Relaxed structures: I4/mmm Bi2O2Se(103) on P-4m2 Ga2AsP(100) [zincblende (110)]

2 cells of Bi2O2Se(103) on 3 of Ga2AsP(100), with [010] along [010]; the film is strained by +0.7% and −1.2% in the plane and +0.9% along its normal. The learned potential PET-MAD placed the film on the substrate, for up to three pairs of terminations. DFT then relaxed up to 6 Å on each side of the interface, with the rest of the substrate held and the rest of the film rigid, and the same atoms of each slab alone.

The strained slab of I4/mmm Bi2O2Se(103) alone (32 Bi, 32 O and 16 Se atoms), relaxed in r2SCAN+rVV10:
80
Lattice="3.9122 0 0 0 16.6834 0 0 0 34.56" pbc="T T F"
O 1.841 3.056 6.714
O 0.109 11.398 6.716
Bi 1.853 5.281 7.304
Bi 0.098 13.623 7.305
Bi 3.557 2.182 7.571
Se 3.814 7.657 7.572
Bi 2.304 10.522 7.571
Se 2.05 16 7.571
O 3.814 4.34 8.122
O 2.05 12.681 8.122
O 1.892 5.554 9.503
O 0.06 13.896 9.504
Bi 1.927 7.841 9.97
Bi 0.029 16.184 9.97
Se 2.073 2.093 10.112
Se 3.788 10.434 10.113
Bi 3.828 4.716 10.402
Bi 2.038 13.058 10.402
O 3.859 6.897 10.932
O 2.004 15.239 10.932
O 1.954 8.243 12.32
O 3.91 16.584 12.32
Bi 3.91 2.179 12.893
Bi 1.954 10.521 12.893
Se 1.952 4.722 13.03
Se 3.908 13.064 13.03
Bi 0 7.331 13.164
Bi 1.956 15.673 13.164
O 1.953 1.236 13.739
O 3.909 9.578 13.739
O 3.91 2.549 15.156
O 1.954 10.891 15.156
Bi 3.91 4.827 15.73
Bi 1.954 13.168 15.73
Se 1.952 7.37 15.867
Se 3.908 15.712 15.867
Bi 1.956 1.637 16
Bi 0 9.979 16
O 1.953 3.884 16.576
O 3.909 12.226 16.576
O 3.91 5.197 17.993
O 1.954 13.538 17.993
Bi 3.91 7.474 18.566
Bi 1.954 15.816 18.566
Se 3.908 1.676 18.703
Se 1.952 10.018 18.703
Bi 1.956 4.285 18.837
Bi 0 12.627 18.837
O 1.953 6.532 19.412
O 3.909 14.873 19.412
O 3.91 7.844 20.829
O 1.954 16.186 20.829
Bi 1.954 1.78 21.403
Bi 3.91 10.122 21.403
Se 3.908 4.324 21.54
Se 1.952 12.666 21.54
Bi 1.956 6.933 21.673
Bi 0 15.275 21.673
O 3.909 0.838 22.249
O 1.953 9.179 22.249
O 1.942 2.191 23.629
O 3.898 10.533 23.629
Bi 1.905 4.39 24.137
Bi 3.861 12.732 24.137
Se 0.086 6.962 24.422
Se 2.043 15.304 24.422
Bi 3.891 1.256 24.61
Bi 1.935 9.598 24.61
O 3.876 3.526 25.052
O 1.92 11.868 25.052
O 1.888 4.742 26.447
O 3.844 13.084 26.447
Se 1.936 1.381 26.973
Bi 1.648 6.92 26.962
Se 3.893 9.723 26.973
Bi 3.604 15.262 26.962
Bi 3.821 3.832 27.252
Bi 1.865 12.174 27.252
O 3.814 6.036 27.812
O 1.858 14.377 27.812

The interface (18 As, 32 Bi, 36 Ga, 32 O, 18 P and 16 Se atoms), relaxed in r2SCAN+rVV10:
152
Lattice="3.9122 0 0 0 16.6834 0 0 0 60.48" pbc="T T F"
P 1.956 2.947 7.718
P 1.956 8.508 7.718
P 1.956 14.069 7.718
Ga 3.911 1.808 8.26
Ga 3.911 7.369 8.26
Ga 3.911 12.93 8.26
Ga 1.962 4.116 9.786
As 0.005 5.553 9.83
Ga 1.962 9.678 9.786
As 0.005 11.114 9.83
Ga 1.962 15.239 9.786
As 0.005 16.675 9.83
Ga 0.002 1.444 11.801
P 1.958 2.796 11.787
Ga 0.002 7.005 11.801
P 1.958 8.357 11.787
Ga 0.002 12.566 11.801
P 1.958 13.918 11.787
As 0 0 13.748
Ga 1.956 4.122 13.748
As 0 5.561 13.748
Ga 1.956 9.683 13.748
As 0 11.122 13.748
Ga 1.956 15.244 13.748
Ga 0 1.439 15.704
P 1.956 2.781 15.704
Ga 0 7 15.704
P 1.956 8.342 15.704
Ga 0 12.561 15.704
P 1.956 13.903 15.704
As 0 0 17.66
Ga 1.956 4.122 17.66
As 0 5.561 17.66
Ga 1.956 9.683 17.66
As 0 11.122 17.66
Ga 1.956 15.244 17.66
Ga 0 1.439 19.616
P 1.956 2.781 19.616
Ga 0 7 19.616
P 1.956 8.342 19.616
Ga 0 12.561 19.616
P 1.956 13.903 19.616
As 0 0 21.572
Ga 1.956 4.122 21.572
As 0 5.561 21.572
Ga 1.956 9.683 21.572
As 0 11.122 21.572
Ga 1.956 15.244 21.572
Ga 0 1.439 23.528
P 1.956 2.781 23.528
Ga 0 7 23.528
P 1.956 8.342 23.528
Ga 0 12.561 23.528
P 1.956 13.903 23.528
Ga 1.93 15.263 25.437
As 3.902 0.021 25.491
Ga 1.967 4.119 25.5
As 3.911 5.558 25.48
Ga 1.954 9.698 25.494
As 3.906 11.14 25.511
Ga 3.909 7.017 27.422
P 1.918 8.348 27.436
P 1.85 13.891 27.387
Ga 0.1 1.45 27.477
P 2.065 2.788 27.476
Ga 3.776 12.556 27.504
Ga 2.004 15.7 28.814
Ga 2.352 4.249 29.344
As 0.357 5.678 29.377
Ga 1.552 9.713 29.357
As 3.511 11.138 29.473
As 0.061 0.173 29.587
O 2.674 3.684 31.121
Se 1.203 8.787 31.716
O 1.251 12.649 31.716
Bi 3.218 6.576 31.935
Bi 3.225 11.733 32.257
Bi 1.18 14.813 32.281
Bi 1.136 3.199 32.485
Se 2.944 0.552 32.701
O 1.027 5.417 32.882
O 3.135 13.876 33.023
O 3.024 6.918 34.336
O 1.119 15.042 34.489
Se 2.763 3.384 34.923
Bi 1.143 0.627 34.977
Bi 1.121 5.954 35.104
Bi 3.019 9.156 35.07
Se 1.095 11.561 35.181
Bi 3.093 14.176 35.354
O 1.084 8.207 35.844
O 3.019 16.36 35.932
O 1.071 1.082 37.284
O 3.027 9.424 37.284
Bi 1.071 3.36 37.858
Bi 3.027 11.701 37.858
Se 3.025 5.903 37.995
Se 1.069 14.245 37.995
Bi 3.029 0.171 38.128
Bi 1.073 8.512 38.128
O 3.026 2.417 38.703
O 1.07 10.759 38.703
O 1.071 3.73 40.121
O 3.027 12.072 40.121
Bi 1.071 6.008 40.694
Bi 3.027 14.349 40.694
Se 1.069 0.209 40.831
Se 3.025 8.551 40.831
Bi 3.029 2.818 40.965
Bi 1.073 11.16 40.965
O 3.026 5.065 41.54
O 1.07 13.406 41.54
O 1.071 6.378 42.957
O 3.027 14.719 42.957
Bi 3.027 0.314 43.531
Bi 1.071 8.655 43.531
Se 1.069 2.857 43.668
Se 3.025 11.199 43.668
Bi 3.029 5.466 43.801
Bi 1.073 13.808 43.801
O 3.026 7.712 44.377
O 1.07 16.054 44.377
O 3.027 0.684 45.794
O 1.071 9.025 45.794
Bi 3.027 2.961 46.367
Bi 1.071 11.303 46.367
Se 1.069 5.505 46.504
Se 3.025 13.847 46.504
Bi 3.029 8.114 46.638
Bi 1.073 16.456 46.638
O 1.07 2.019 47.213
O 3.026 10.36 47.213
O 3.015 3.372 48.593
O 1.059 11.714 48.593
Bi 2.978 5.571 49.101
Bi 1.022 13.913 49.101
Se 1.159 8.143 49.386
Se 3.116 16.485 49.386
Bi 1.052 2.437 49.574
Bi 3.008 10.779 49.574
O 1.037 4.707 50.016
O 2.993 13.049 50.016
O 2.961 5.923 51.411
O 1.005 14.265 51.411
Se 3.009 2.562 51.937
Bi 2.721 8.101 51.926
Se 1.053 10.904 51.937
Bi 0.765 16.443 51.926
Bi 0.982 5.013 52.216
Bi 2.938 13.355 52.216
O 0.975 7.217 52.776
O 2.931 15.558 52.776
